Relaxed surfaces of CsTaO3 (P21/c)

Miller indices refer to the conventional cell with roughly a = 5.1 Å, b = 15.9 Å, c = 9.2 Å, beta = 93.2°. A slab's termination, or an adsorbate's site, needn't be the most stable one. Unless it was free, the lattice is the bulk crystal's, which may come from another functional.

A (011) slab (16 Cs, 48 O and 16 Ta atoms), relaxed in r2SCAN+rVV10:
80
Lattice="5.1042 0 0 -0.538 18.3648 0 0 0 31.352" pbc="T T F"
Cs 3.699 1.374 7.996
O 4.277 17.146 8.537
Cs 2.672 14.637 8.579
Cs 2.122 5.936 8.837
O 4.6 7.093 9.162
O 1.606 9.075 9.399
O 4.146 10.066 9.589
O 1.312 0.778 9.802
O 2.026 12.079 9.786
Ta 0.001 8.464 10.225
Ta -0.238 17.489 10.202
O 2.876 3.083 10.256
O 1.3 16.37 10.388
Ta 2.519 10.492 10.467
O 3.856 0.286 11.011
O 3.85 16.071 11.219
Ta 2.326 1.693 11.259
O 1.083 7.261 11.433
Cs 0.066 13.386 11.528
O 3.616 8.505 11.685
O 0.98 9.901 11.782
Cs 4.495 4.964 11.93
O 3.452 11.157 12.067
Ta 2.285 16.695 12.13
O 0.774 2.328 12.163
O 0.746 18.1 12.267
Ta 2.077 7.982 12.947
O 3.33 1.983 12.978
O 1.764 15.275 13.084
Ta 4.895 0.869 13.15
Ta 4.602 10.033 13.204
O 3.267 17.639 13.524
O 2.571 6.414 13.696
O 0.515 8.455 13.956
O 3.07 9.3 14.131
O 0.112 11.388 14.208
Cs 2.614 12.858 14.721
O 0.397 1.085 14.815
Cs 1.688 3.852 14.949
Cs -0.174 15.923 15.303
Cs 4.202 6.992 16.049
Cs 2.879 0.698 16.403
O 4.17 3.465 16.537
Cs 1.415 10.057 16.631
O 3.916 11.526 17.144
O 0.958 13.615 17.221
O 3.514 14.46 17.395
O 1.457 16.501 17.656
O 0.761 5.276 17.828
Ta 4.531 12.882 18.148
Ta 4.776 3.681 18.202
O 2.264 7.64 18.268
O 1.237 2.567 18.374
Ta 1.951 14.933 18.405
O 3.282 4.814 19.085
O 3.793 2.221 19.189
Ta 1.743 6.22 19.222
O 0.576 11.758 19.285
Cs -0.466 17.951 19.422
O 3.048 13.014 19.57
O 0.413 14.41 19.667
Cs 3.962 9.529 19.824
O 2.946 15.654 19.919
Ta 2.24 2.856 20.093
O 0.178 6.844 20.133
O 0.71 4.264 20.341
Ta 1.509 12.423 20.885
O 2.728 6.545 20.964
O 1.69 1.467 21.096
Ta 4.267 5.425 21.15
Ta 4.027 14.45 21.127
O 3.254 3.772 21.55
O 2.002 10.836 21.566
O -0.117 12.849 21.763
O 2.422 13.839 21.953
O 4.532 15.822 22.19
Cs 1.906 16.978 22.515
O 4.855 5.769 22.815
Cs 1.357 8.277 22.773
Cs 0.868 3.175 23.356

A (010) slab (8 Cs, 24 O and 8 Ta atoms), relaxed in r2SCAN+rVV10:
40
Lattice="5.1042 0 0 -0.538 9.1409 0 0 0 32.0734" pbc="T T F"
Cs -0.452 8.696 7.916
O 2.75 0.518 8.718
Cs 1.605 4.538 10.315
O 0.685 1.549 10.374
O 0.757 7.946 10.408
Ta 2.305 0.52 10.463
O 3.245 2.129 11.192
O 4.175 5.814 11.289
O 3.299 8.718 11.476
Ta -0.319 7.357 11.952
Ta 4.846 1.635 12.149
O 1.258 0.304 12.626
O 0.363 3.168 12.839
O 1.244 6.901 12.99
O 3.778 1.063 13.7
O 3.805 7.427 13.723
Ta 2.235 8.517 13.701
Cs 2.861 4.366 13.755
O 1.724 8.544 15.422
Cs 0.37 1.696 15.969
Cs 0.101 6.266 16.105
O 1.993 3.974 16.651
Cs 2.592 8.937 18.318
O 4.074 2.856 18.351
Ta 2.504 3.947 18.373
O 3.509 5.633 18.373
O 1.513 2.33 19.084
O 0.094 7.738 19.234
O 0.989 4.874 19.448
Ta 4.577 6.206 19.924
Ta -0.05 2.787 20.121
O 3.568 4.148 20.597
O 4.444 1.244 20.784
O 2.976 6.699 20.881
Ta 2.036 5.09 21.61
O 1.026 3.376 21.665
O 0.416 6.119 21.699
Cs 1.336 9.109 21.759
O 2.481 5.089 23.355
Cs -0.183 4.126 24.158

A (11-1) slab (24 Cs, 72 O and 24 Ta atoms), relaxed in r2SCAN+rVV10:
120
Lattice="10.2179 0 0 -2.281 16.5699 0 0 0 29.3449" pbc="T T F"
O -0.642 9.472 8.049
O 6.815 2.89 8.075
Cs 6.666 9.186 8.156
O 5.685 16.244 8.446
Cs 3.036 2.214 8.642
Cs 9.544 4.548 8.584
O 2.437 8.013 8.648
O 2.175 10.606 8.723
O 5.253 0.555 8.825
Ta 6.895 1.314 8.95
Ta 0.8 9.072 9.049
O 7.443 14.211 9.412
O 9.036 1.657 9.542
Cs -0.072 13.047 9.514
Ta 7.194 15.979 9.586
O 1.099 0.035 9.709
O 2.407 5.041 9.684
O 0.421 7.355 9.899
Ta 2.376 6.773 10.168
O 4.726 10.14 10.271
O 4.236 7.276 10.545
Ta 2.839 10.623 10.49
Cs 5.692 4.696 10.684
O 0.871 9.999 10.731
O 6.813 1.757 10.847
O 6.846 8.31 11.003
O 2.834 12.321 11.083
Cs 2.75 15.334 11.191
Ta 8.702 2.21 11.37
O 8.583 4.006 11.405
O 6.853 16.172 11.441
Ta 1.475 0.389 11.626
O 3.107 1.092 11.579
O 0.429 1.997 11.622
Ta 5.175 8.679 11.567
Cs 5.877 12.83 11.633
O -0.516 14.993 11.89
O 3.066 9.353 12.033
O 1.988 6.827 12.06
Cs 9.061 6.697 12.395
Cs 8.792 10.252 12.55
Cs 1.762 4.056 13.038
O 5.635 10.059 12.978
O 8.333 1.502 13.133
O 4.858 7.566 13.248
O 4.83 15.422 13.426
Cs 5.231 1.614 13.49
O 4.595 4.512 13.528
Ta 2.456 8.115 13.512
Ta 6.455 16.163 13.512
O 0.894 0.22 13.596
O 7.492 14.482 13.628
O -0.509 12.743 13.802
Ta -0.773 14.515 13.752
O 0.843 8.763 13.929
O 1.122 15.237 14.025
Cs 2.205 11.849 14.051
Ta 4.788 5.963 14.571
O 6.735 6.01 14.604
O 2.857 6.597 14.66
O 7.361 8.715 14.685
O 3.483 9.302 14.741
Ta 5.43 9.348 14.774
O 9.096 0.075 15.32
Cs 8.013 3.463 15.294
O -0.843 6.549 15.415
O 0.509 2.568 15.543
Ta 0.773 0.797 15.593
O 2.726 0.83 15.717
O -0.894 15.092 15.749
Ta 7.762 7.196 15.833
O 5.623 10.799 15.817
Ta 1.482 15.719 15.833
Cs 4.987 13.698 15.855
O 3.107 16.459 15.919
O 5.359 7.745 16.097
O 1.885 13.81 16.212
Cs 8.456 11.256 16.307
O 4.583 5.253 16.367
Cs 1.426 5.06 16.795
Cs 1.157 8.614 16.95
O 7.152 5.959 17.312
O 8.23 8.484 17.285
O 0.516 0.318 17.455
Cs 4.341 2.481 17.712
O -0.429 13.315 17.723
Ta -1.475 14.922 17.719
Ta 5.043 6.633 17.778
O 7.111 14.219 17.766
O 1.635 11.305 17.939
O 1.084 15.71 17.904
Ta 1.516 13.102 17.975
Cs 5.187 16.547 18.154
O 7.384 2.991 18.262
O 3.372 7.002 18.342
O 3.405 13.555 18.498
O 9.347 5.312 18.614
Cs 4.526 10.615 18.661
O 5.982 8.036 18.8
Ta 7.379 4.688 18.855
O 5.492 5.172 19.074
Ta 7.842 8.538 19.177
O -0.421 7.956 19.446
O -1.099 15.277 19.636
O 7.811 10.27 19.661
Cs 0.072 2.265 19.831
O 1.182 13.655 19.803
Ta 0.743 15.903 19.759
O 2.775 1.101 19.932
Ta -0.8 6.24 20.296
Ta 3.323 13.997 20.395
O 4.965 14.757 20.52
O 8.043 4.706 20.622
O 7.781 7.298 20.697
Cs 7.182 13.097 20.702
Cs 0.674 10.763 20.761
O 2.252 15.637 20.899
Cs 3.552 6.125 21.188
O 0.642 5.84 21.296
O 3.403 12.422 21.27

A (102) slab (32 Cs, 96 O and 32 Ta atoms), relaxed in r2SCAN+rVV10:
160
Lattice="14.1081 0 0 0 15.9283 0 0 0 29.5358" pbc="T T F"
O 5.456 1.132 8
O 12.51 6.832 8
O 5.302 8.988 8.849
O 12.356 14.904 8.849
O 2.515 0.282 9.03
O 9.569 7.682 9.03
O 0.244 8.896 9.008
O 7.298 14.997 9.008
Cs 6.287 11.884 9.14
Cs 13.341 12.008 9.14
Cs 5.058 3.699 9.256
Cs 12.112 4.265 9.256
Ta 12.802 7.986 9.337
Ta 5.748 15.906 9.337
O 1.927 3.289 9.372
O 8.981 4.675 9.372
O 13.679 1.516 9.595
O 6.625 6.448 9.595
Cs 2.678 10.056 9.59
Cs 9.732 13.837 9.59
Ta 1.426 1.634 9.836
Cs 8.865 1.634 9.779
Cs 1.811 6.33 9.779
Ta 8.48 6.33 9.836
O 11.508 9.454 9.772
O 9.076 10.966 9.82
O 2.022 12.927 9.82
O 4.453 14.438 9.772
Ta 9.646 9.3 10.186
Ta 2.592 14.592 10.186
Ta 5.809 8.188 10.348
Ta 12.863 15.704 10.348
O 7.763 8.571 10.645
O 0.709 15.322 10.645
O 5.989 1.06 10.808
O 13.043 6.904 10.808
O 11.401 0.821 10.988
O 4.347 7.144 10.988
O 5.365 9.714 11.546
O 12.419 14.179 11.546
O 1.795 1.601 11.69
O 8.849 6.363 11.69
O 1.452 8.91 12.08
O 9.877 9.009 12.071
O 2.822 14.884 12.071
O 8.506 14.983 12.08
O 12.045 3.322 12.395
O 4.991 4.642 12.395
O 13.413 0.536 12.675
O 6.359 7.428 12.675
Ta 11.649 1.633 12.825
Cs 7.838 3.816 12.799
Cs 0.784 4.148 12.799
Ta 4.595 6.331 12.825
Ta 8.274 7.992 12.795
Cs 12.799 9.758 12.831
Cs 5.745 14.134 12.831
Ta 1.22 15.9 12.795
O 9.744 1.61 12.956
O 2.69 6.354 12.956
Cs 2.298 11.846 13.032
Cs 9.352 12.046 13.032
Cs 4.549 1.757 13.221
Cs 11.603 6.208 13.221
O 7.553 9.729 13.359
O 0.498 14.163 13.359
Ta 5.604 9.659 13.483
Ta 12.658 14.233 13.483
Ta 1.901 8.092 13.603
Ta 8.955 15.801 13.603
O 3.905 8.575 13.724
O 10.959 15.318 13.724
O 5.146 11.345 13.882
O 12.2 12.547 13.882
O 7.444 0.9 14.211
O 0.39 7.064 14.211
O 1.806 0.673 14.32
O 8.86 7.291 14.32
O 11.927 1.671 14.763
O 4.873 6.294 14.763
O 1.459 9.635 14.773
O 8.513 14.258 14.773
O 11.58 8.637 15.216
O 4.526 15.255 15.216
O 5.942 8.865 15.324
O 12.996 15.028 15.324
O 8.24 3.381 15.654
O 1.186 4.583 15.654
O 9.482 0.611 15.812
O 2.428 7.354 15.812
Ta 11.485 0.128 15.933
Ta 4.431 7.836 15.933
Ta 7.782 1.695 16.053
Ta 0.728 6.269 16.053
O 5.834 1.765 16.177
O 12.888 6.199 16.177
Cs 8.837 9.721 16.315
Cs 1.783 14.172 16.315
Cs 11.089 3.882 16.504
Cs 4.035 4.082 16.504
O 3.642 9.574 16.58
O 10.696 14.318 16.58
Ta 5.113 0.028 16.741
Cs 0.587 1.794 16.705
Cs 7.641 6.17 16.705
Ta 12.167 7.936 16.741
Ta 1.737 9.597 16.711
Cs 5.549 11.78 16.737
Cs 12.603 12.112 16.737
Ta 8.791 14.295 16.711
O 14.082 8.5 16.861
O 7.028 15.392 16.861
O 1.341 11.287 17.14
O 8.396 12.606 17.14
O 11.935 0.946 17.456
O 3.51 1.044 17.465
O 10.564 6.92 17.465
O 4.881 7.019 17.456
O 11.592 9.565 17.846
O 4.538 14.328 17.846
O 8.022 1.749 17.99
O 0.968 6.215 17.99
O 1.985 8.785 18.548
O 9.039 15.108 18.548
O 7.398 9.024 18.728
O 0.343 14.868 18.728
O 5.624 0.607 18.891
O 12.678 7.358 18.891
Ta 7.577 0.224 19.188
Ta 0.523 7.74 19.188
Ta 3.74 1.336 19.35
Ta 10.794 6.628 19.35
O 4.31 3.001 19.715
O 11.364 4.963 19.715
Ta 11.96 9.598 19.699
Ta 4.906 14.294 19.699
O 1.879 1.49 19.763
O 8.933 6.474 19.763
Cs 4.522 9.598 19.757
Cs 11.576 14.294 19.757
Cs 10.708 2.092 19.946
Cs 3.654 5.873 19.946
O 13.815 9.48 19.941
O 6.761 14.412 19.941
Ta 0.585 0.022 20.199
Ta 7.639 7.942 20.199
O 11.459 11.253 20.164
O 4.405 12.639 20.164
Cs 8.328 11.663 20.279
Cs 1.274 12.23 20.279
Cs 7.1 3.92 20.396
Cs 0.046 4.044 20.396
O 13.142 0.932 20.528
O 6.088 7.032 20.528
O 10.872 8.246 20.506
O 3.817 15.646 20.506
O 8.084 1.024 20.687
O 1.03 6.94 20.687
O 7.93 9.096 21.536
O 0.876 14.796 21.536

A (11-2) slab (32 Cs, 96 O and 32 Ta atoms), relaxed in r2SCAN+rVV10 with the first 70 atoms held:
160
Lattice="13.3068 0 0 -3.7093 16.3097 0 0 0 30.4401" pbc="T T F"
O 1.641 14.013 12.51
O 1.354 2.9 12.642
Ta 1.672 1.132 12.664
Cs 8.847 1.18 12.661
O 10.539 8.618 12.705
O -1.163 15.126 12.81
O 8.007 4.071 12.9
O 13.131 0.391 13.035
O -0.45 6.772 13.017
O 10.204 5.856 13.133
Ta 5.661 7.51 13.171
Cs 5.244 3.254 13.279
Cs 11.897 3.483 13.329
Ta 8.691 9.135 13.354
Cs 1.516 9.177 13.377
Cs 2.193 5.625 13.639
Ta 8.325 5.667 13.662
Cs 5.119 11.319 13.687
Cs -1.535 11.548 13.737
Ta 11.356 7.292 13.845
O 6.812 8.947 13.883
O 4.159 8.03 13.999
O 3.885 14.411 13.981
O 9.009 10.731 14.116
O 1.163 15.986 14.206
O 6.478 6.184 14.311
O 2.355 11.902 14.373
Cs 8.17 13.622 14.355
Ta 2.037 13.67 14.352
O 2.068 0.789 14.505
O 9.199 7.707 14.767
O 0.159 13.619 14.911
Ta -0.993 15.222 14.869
O -1.303 8.843 14.962
O 6.203 15.956 15.038
O -2.494 14.402 15.402
O 7.26 0.429 15.529
O 8.721 5.205 15.478
Ta 4.702 15.136 15.571
O 11.526 6.341 15.673
O 5.351 13.259 15.935
Ta 5.381 0.378 16.088
Cs 12.556 0.427 16.085
O 5.063 2.147 16.067
O 0.941 7.864 16.13
O 2.546 14.372 16.235
O 11.717 3.318 16.324
O 3.259 6.018 16.441
O -0.176 15.947 16.46
O 0.607 5.102 16.557
Ta 9.37 6.756 16.595
Cs 8.953 2.5 16.703
Cs 2.3 2.73 16.754
Ta -0.907 8.382 16.778
Cs 5.225 8.424 16.801
Cs 5.903 4.871 17.063
Ta 12.035 4.913 17.087
Cs 8.828 10.565 17.111
Cs 2.175 10.795 17.161
Ta 1.758 6.539 17.269
O 10.521 8.193 17.307
O 7.869 7.276 17.423
O 7.594 13.658 17.405
O -0.589 9.977 17.54
O 4.873 15.232 17.63
O 10.187 5.43 17.735
O 6.065 11.148 17.798
Cs -1.428 12.868 17.78
Ta 5.747 12.916 17.776
O 5.777 0.035 17.93
O 2.431 1.031 8.14
O -0.255 1.623 8.193
O 1.316 7.406 8.161
Cs 1.565 4.205 8.471
O 9.818 1.726 8.761
Ta 0.986 0.315 8.896
Cs 4.989 1.703 9.081
O 4.328 7.765 9.072
O -2.28 14.725 9.078
O 6.793 9.293 9.192
O 3.214 9.923 9.317
Ta 11.477 1.856 9.412
O 4.441 4.591 9.436
Ta 2.216 8.147 9.511
O 9.287 7.568 9.624
O 8.55 16.015 9.593
O 11.708 3.645 9.699
Cs 8.698 4.373 9.674
O 6.586 6.549 9.926
Ta 5.045 9.665 9.915
Cs -2.031 9.841 10.064
Ta 4.638 6.2 10.2
Cs -1.09 6.374 10.182
Cs 1.444 12.008 10.22
Cs 8.042 12.308 10.156
Ta 7.745 8.01 10.388
O 0.899 8.974 10.521
O 5.241 11.377 10.51
O 0.11 15.143 10.55
O 2.697 6.628 10.634
O 1.263 0.567 10.748
O -1.365 12.607 10.935
Cs 4.419 14.318 10.942
Ta -1.697 14.37 10.904
O 11.332 1.377 11.297
O 6.189 0.302 11.49
O 5.352 8.664 11.484
O 8.296 9.603 11.512
Ta 8.485 15.903 11.518
O 9.783 14.382 11.555
O 7.031 14.934 11.972
O 3.576 1.172 12.126
O 4.964 5.994 12.083
Ta 0.965 15.871 12.127
O 7.838 7.144 12.26
O -0.42 6.905 18.18
O 3.843 12.876 18.314
Ta 2.744 14.487 18.313
O 2.454 8.054 18.357
O -3.321 15.424 18.468
O -0.877 4.446 18.928
Ta 8.531 14.455 18.922
O 7.233 15.976 18.885
O 2.067 5.385 18.957
O 1.23 13.746 18.951
O 9.394 12.672 19.144
O 8.784 1.442 19.505
Cs -0.709 16.04 19.498
Ta 5.406 15.988 19.536
O 6.156 13.482 19.692
O 4.722 7.421 19.806
O 2.178 2.672 19.93
O 6.52 5.075 19.919
O 3.6 15.215 19.89
Ta -0.327 6.038 20.052
Cs 5.974 2.04 20.22
Ta 2.78 7.849 20.24
Cs 12.684 1.74 20.284
Cs 8.509 7.674 20.259
Cs 9.45 4.208 20.376
Ta 2.374 4.383 20.525
O 0.833 7.5 20.514
O 9.018 10.404 20.741
O 11.438 6.481 20.817
Cs -1.279 9.676 20.766
O 8.466 14.343 20.847
Ta 5.203 5.902 20.929
O 2.978 9.457 21.004
Ta 9.248 12.193 21.028
O 4.205 4.125 21.123
O 0.626 4.756 21.248
O 3.091 6.283 21.368
Cs 2.43 12.345 21.359
O 5.99 15.633 21.362
Ta 6.433 13.733 21.544
O -2.399 12.322 21.679
Cs 5.854 9.843 21.969
O 7.674 12.425 22.247
O 6.103 6.643 22.279
O 4.988 13.017 22.3

A (130) slab (24 Cs, 72 O and 24 Ta atoms), relaxed in r2SCAN+rVV10 with the first 46 atoms held:
120
Lattice="9.1567 0 0 0.8996 22.0766 0 0 0 28.8568" pbc="T T F"
O 2.556 3.948 12.523
O 8.688 15.422 12.497
Ta 7.189 16.403 12.466
O 7.5 6.636 12.657
Ta 3.767 16.258 12.715
O 2.268 17.238 12.684
O 9.159 3.996 13.118
O 3.222 14.444 13.088
O 5.775 15.04 13.112
O 6.043 20.324 13.314
Ta 4.81 13.232 13.421
O 6.247 3.397 13.525
Cs 0.577 12.929 13.67
O 1.847 1.702 13.845
Cs 2.418 9.514 13.772
Ta 9.088 6.354 13.882
Cs 6.996 9.684 13.935
O 1.465 21.189 14.144
O 8.19 1.501 14.244
Cs 4.855 6.117 14.196
O 6.445 12.535 14.249
Ta 2.011 3.65 14.351
O 7.026 16.988 14.391
Ta 7.745 3.406 14.506
O 3.631 12.145 14.466
O 1.566 5.555 14.613
O 4.211 16.598 14.608
Cs 4.901 0.939 14.661
O 9.191 7.944 14.712
Cs 3.66 19.449 14.922
Ta 0.668 0.702 14.975
O 7.909 5.354 15.011
Cs 8.238 19.619 15.084
Cs 0.922 16.204 15.187
O 3.51 3.659 15.332
Ta 5.847 15.901 15.436
O 4.613 8.809 15.543
O 0.597 3.06 15.739
O 4.881 14.092 15.745
O 7.434 14.688 15.769
Ta 6.889 12.875 16.142
O 2.256 0.42 16.2
O 8.388 11.894 16.173
O 7.2 3.108 16.333
Ta 3.467 12.73 16.391
O 1.968 13.71 16.36
O 4.052 20.668 8.092
O 5.18 15.378 8.305
O 9.074 10.777 9
O 3.413 17.759 9.202
Ta 4.43 19.314 9.201
O 6.023 18.295 9.296
Ta 5.127 16.432 9.702
O 6.436 6.796 9.8
O 0.33 7.54 9.754
Cs 5.182 9.379 9.899
Cs 0.884 16.441 9.998
Cs 3.165 0.838 10.064
O 2.126 5.271 10.131
Cs 2.663 12.823 10.191
O 2.245 9.01 10.284
Ta 9.488 9.676 10.343
Cs 7.377 12.994 10.321
O 0.866 2.524 10.552
O 6.759 15.879 10.592
O 8.551 5.04 10.672
Cs 5.077 4.515 10.837
Ta 7.917 6.925 10.775
Ta 2.172 7.101 10.772
O 3.823 15.575 10.8
O 7.233 20.703 10.813
O 4.42 20.033 10.943
O 7.831 8.925 11.077
Ta 0.971 4.139 11.288
Cs 7.504 1.229 11.418
O 3.823 7.147 11.505
Cs 1.172 19.786 11.617
O 0.666 10.854 11.712
Ta 6.257 19.493 11.739
O 4.915 12.331 11.859
O 5.211 17.527 12.037
O 7.774 18.214 12.034
O 1.058 6.812 12.246
O 8.699 0.245 16.611
O 2.882 10.919 16.822
O 5.445 11.606 16.82
O 5.741 16.801 16.998
Ta 4.399 9.64 17.118
O 0.834 18.279 17.145
Cs 9.484 9.347 17.24
Cs 2.252 5.827 17.439
O 6.833 21.986 17.352
Ta 8.785 2.917 17.569
O 2.826 20.208 17.78
O 6.237 9.1 17.914
Cs 4.679 2.541 18.02
O 3.423 8.43 18.044
Ta 1.84 0.131 18.082
O 6.833 13.558 18.056
Ta 8.484 22.032 18.085
O 1.206 2.016 18.185
O 8.891 4.532 18.305
O 3.897 13.253 18.265
Cs 3.279 16.139 18.536
Ta 1.168 19.457 18.513
O 8.411 20.123 18.572
O 7.631 1.786 18.726
Cs 7.993 16.31 18.666
Cs 6.591 6.218 18.793
Cs 0.616 12.692 18.859
Cs 5.474 19.754 18.958
O 3.321 0.26 19.056
O 1.17 21.593 19.103
Ta 5.529 12.701 19.155
O 4.633 10.838 19.561
Ta 6.226 9.819 19.656
O 7.243 11.373 19.655
O 1.582 18.355 19.857
O 5.476 13.755 20.551
O 6.604 8.465 20.764

A (100) slab (24 Cs, 72 O and 24 Ta atoms), relaxed in r2SCAN+rVV10:
120
Lattice="9.1567 0 0 0 15.9283 0 0 0 32.2758" pbc="T T F"
O 8.313 0.811 7.206
O 3.735 7.153 7.206
Cs 4.679 0.611 8.598
Cs 0.101 7.353 8.598
Ta 8.737 0.807 8.921
Ta 4.159 7.157 8.921
O 7.209 9.11 9.498
O 2.631 14.783 9.498
O 1.263 1.389 9.564
O 5.842 6.575 9.564
O 4.2 8.805 9.871
O 8.778 15.087 9.871
O 7.363 1.418 10.038
O 2.785 6.546 10.038
Cs 2.655 11.896 10.187
Cs 7.233 11.996 10.187
O 1.345 9.03 10.612
O 5.924 14.863 10.612
Ta 6.408 8.171 10.807
Ta 1.83 15.722 10.807
Cs 1.824 3.794 11.367
Cs 6.402 4.17 11.367
Ta 2.783 8.254 11.353
Ta 7.361 15.639 11.353
O 3.174 0.709 11.574
O 7.752 7.255 11.574
O 6.139 9.81 11.92
O 1.561 14.082 11.92
O 0.188 0.414 12.302
O 4.767 7.55 12.302
O 3.288 9.788 12.418
O 7.867 14.105 12.418
O 6.812 0.889 12.73
O 2.233 7.076 12.73
O 8.575 3.281 13.124
O 3.996 4.683 13.124
Cs 9.083 9.81 13.092
Cs 4.505 14.082 13.092
Ta 4.981 9.676 13.455
Ta 0.403 14.216 13.455
Ta 8.488 1.586 13.726
Ta 3.91 6.378 13.726
Cs 4.221 1.688 14.093
Cs 8.799 6.276 14.093
O 4.936 11.358 14.068
O 0.358 12.535 14.068
O 6.55 8.971 14.491
O 1.972 14.921 14.491
O 0.939 1.566 14.821
O 5.518 6.398 14.821
O 3.985 8.583 14.891
O 8.564 15.31 14.891
O 7.295 1.675 15.241
O 2.717 6.289 15.241
O 1.069 8.733 15.598
O 5.647 15.16 15.598
Cs 2.533 11.843 15.777
Cs 7.112 12.049 15.777
Ta 1.415 0.045 16.014
Ta 5.993 7.919 16.014
Ta 2.564 8.009 16.262
Ta 7.142 15.883 16.262
Cs 1.445 3.879 16.499
Cs 6.023 4.085 16.499
O 2.909 0.769 16.678
O 7.488 7.196 16.678
O 5.84 9.64 17.035
O 1.262 14.253 17.035
O 9.15 0.618 17.385
O 4.572 7.346 17.385
O 3.039 9.53 17.454
O 7.618 14.362 17.454
O 6.585 1.007 17.785
O 2.007 6.957 17.785
O 8.199 3.394 18.208
O 3.621 4.571 18.208
Cs 8.915 9.652 18.182
Cs 4.336 14.241 18.182
Ta 4.647 9.55 18.55
Ta 0.069 14.342 18.55
Ta 8.154 1.712 18.821
Ta 3.576 6.252 18.821
Cs 4.052 1.846 19.184
Cs 8.63 6.118 19.184
O 4.561 11.245 19.152
O 9.139 12.647 19.152
O 6.324 8.853 19.546
O 1.745 15.04 19.546
O 0.69 1.824 19.857
O 5.269 6.141 19.857
O 3.79 8.378 19.974
O 8.369 15.514 19.974
O 6.996 1.846 20.356
O 2.418 6.118 20.356
O 0.805 8.673 20.701
O 5.383 15.219 20.701
Ta 1.196 0.29 20.922
Ta 5.774 7.675 20.922
Cs 2.155 11.758 20.908
Cs 6.733 12.134 20.908
Ta 6.727 0.206 21.469
Ta 2.149 7.758 21.469
O 2.633 1.066 21.663
O 7.212 6.899 21.663
Cs 1.324 3.932 22.089
Cs 5.902 4.032 22.089
O 5.772 9.382 22.238
O 1.194 14.511 22.238
O 8.936 0.841 22.405
O 4.357 7.123 22.405
O 2.715 9.353 22.711
O 7.293 14.539 22.711
O 5.926 1.146 22.778
O 1.348 6.819 22.778
Ta 4.398 8.771 23.355
Ta 8.977 15.122 23.355
Cs 8.456 8.575 23.678
Cs 3.878 15.317 23.678
O 4.822 8.775 25.07
O 0.244 15.118 25.07

A (10-2) slab (24 Cs, 72 O and 24 Ta atoms), relaxed in r2SCAN+rVV10 with the first 40 atoms held:
120
Lattice="13.3068 0 0 0 15.9283 0 0 0 25.7208" pbc="T T F"
O 8.582 0.57 11.696
O 5.777 1.721 11.75
O 12.431 6.243 11.75
O 1.929 7.395 11.696
O 4.65 8.98 11.815
O 11.304 14.912 11.815
Cs 12.538 11.829 12.193
Cs 5.884 12.064 12.193
Ta 2.803 9.625 12.337
Ta 9.456 14.268 12.337
Cs 8.935 9.671 12.351
Cs 2.281 14.222 12.351
O 0.315 0.72 12.516
O 6.969 7.244 12.516
Ta 13.079 7.998 12.508
Ta 6.426 15.895 12.508
O 3.121 11.347 12.738
O 9.774 12.546 12.738
O 10.969 1.59 12.826
O 4.316 6.374 12.826
O 0.924 9.554 12.894
O 7.577 14.338 12.894
O 8.773 3.383 12.983
O 2.119 4.582 12.983
Ta 12.121 0.034 13.213
Ta 5.468 7.93 13.213
O 11.578 8.684 13.205
O 4.925 15.208 13.205
Cs 2.958 1.707 13.37
Ta 9.091 1.66 13.384
Ta 2.437 6.304 13.384
Cs 9.612 6.257 13.37
Cs 12.663 3.865 13.528
Cs 6.009 4.1 13.528
O 7.243 1.016 13.906
O 0.589 6.948 13.906
O 3.311 8.534 14.025
O 6.116 9.685 13.971
O 12.769 14.207 13.971
O 9.965 15.359 14.025
O 2.108 1.106 7.622
O 8.762 6.858 7.622
O 0.918 8.882 8.259
O 10.64 9.572 8.259
O 3.987 14.32 8.259
O 7.571 15.01 8.259
O 5.103 0.557 8.428
O 11.756 7.407 8.428
Cs 9.14 3.866 8.471
Cs 2.486 4.098 8.471
Cs 8.877 11.842 8.686
Cs 2.224 12.051 8.686
Ta 2.979 0.086 8.8
Ta 9.633 7.878 8.8
Ta 12.481 9.42 8.877
Ta 5.827 14.473 8.877
O 10.067 0.671 8.982
O 3.414 7.293 8.982
Cs 5.428 9.671 9.005
Cs 12.081 14.221 9.005
O 12.691 11.216 9.113
O 6.037 12.676 9.113
O 5.214 3.555 9.392
O 11.867 4.409 9.392
O 7.366 1.612 9.485
O 0.713 6.352 9.485
O 8.294 8.885 9.59
O 1.641 15.008 9.59
Ta 8.536 0.102 9.682
Ta 1.882 7.862 9.682
Cs 12.869 1.755 9.833
Cs 6.216 6.209 9.833
Ta 5.423 1.84 9.863
Ta 12.076 6.124 9.863
O 3.483 1.324 10.218
O 10.136 6.64 10.218
O 2.415 9.655 10.441
O 9.068 14.237 10.441
O 12.757 8.738 10.615
O 6.104 15.154 10.615
O 12.443 0.774 15.106
O 5.789 7.19 15.106
O 9.479 1.691 15.28
O 2.825 6.273 15.28
O 8.411 9.288 15.503
O 1.757 14.604 15.503
Cs 12.331 9.719 15.888
Ta 6.47 9.805 15.858
Ta 13.124 14.088 15.858
Cs 5.677 14.173 15.888
Ta 3.358 8.066 16.039
Ta 10.011 15.826 16.039
O 3.599 0.92 16.13
O 10.253 7.044 16.13
O 4.527 9.577 16.235
O 11.181 14.316 16.235
O 6.679 11.52 16.328
O 0.026 12.373 16.328
O 12.509 3.252 16.608
O 5.856 4.712 16.608
Cs 6.465 1.707 16.715
Cs 13.119 6.257 16.715
O 1.826 8.636 16.739
O 8.48 15.257 16.739
Ta 12.719 1.456 16.843
Ta 6.066 6.508 16.843
Ta 8.914 8.05 16.921
Ta 2.26 15.842 16.921
Cs 3.016 3.877 17.034
Cs 9.67 4.087 17.034
Cs 2.754 11.83 17.25
Cs 9.407 12.062 17.25
O 6.791 8.521 17.293
O 0.137 15.371 17.293
O 10.976 0.918 17.462
O 1.253 1.608 17.462
O 7.907 6.356 17.462
O 4.322 7.046 17.462
O 9.785 9.071 18.098
O 3.131 14.822 18.098
